Relaxed surfaces of NaLa3Tl4 (Im-3m)

Miller indices refer to the conventional cell with roughly a = 7.8 Å. A slab's termination, or an adsorbate's site, needn't be the most stable one. Unless it was free, the lattice is the bulk crystal's, which may come from another functional.

A (110) slab with N added as an adsorbate (6 La, 1 N, 2 Na and 8 Tl atoms), relaxed in RPBE with the first 8 atoms held:
17
Lattice="6.9669 0 0 -2.3223 6.5684 0 0 0 24.1726" pbc="T T F"
Na 0 0 6.429
Tl 3.483 0 6.593
Tl -1.161 3.284 6.593
La 2.322 3.284 6.617
Tl 1.161 1.642 9.414
La 4.645 1.642 9.414
La 0 4.926 9.414
Tl 3.483 4.926 9.414
La 0 0 12.218
Tl 3.483 0 12.307
Tl -1.161 3.284 12.307
Na 2.322 3.284 12.365
N 0 0 14.514
La 5.115 1.309 15.135
La -0.471 5.259 15.135
Tl 1.441 2.038 15.464
Tl 3.203 4.53 15.464

A (110) slab (6 La, 2 Na and 8 Tl atoms), relaxed in RPBE with the first 8 atoms held:
16
Lattice="6.9669 0 0 -2.3223 6.5684 0 0 0 24.1726" pbc="T T F"
Na 0 0 6.429
Tl 3.483 0 6.593
Tl -1.161 3.284 6.593
La 2.322 3.284 6.617
Tl 1.161 1.642 9.414
La 4.645 1.642 9.414
La 0 4.926 9.414
Tl 3.483 4.926 9.414
La 4.636 6.556 12.147
Tl 3.473 0.012 12.239
Tl -1.147 3.279 12.239
Na 2.332 3.298 12.219
La 4.437 1.8 14.986
La 0.218 4.783 14.986
Tl 0.995 1.408 15.161
Tl 3.66 5.176 15.194
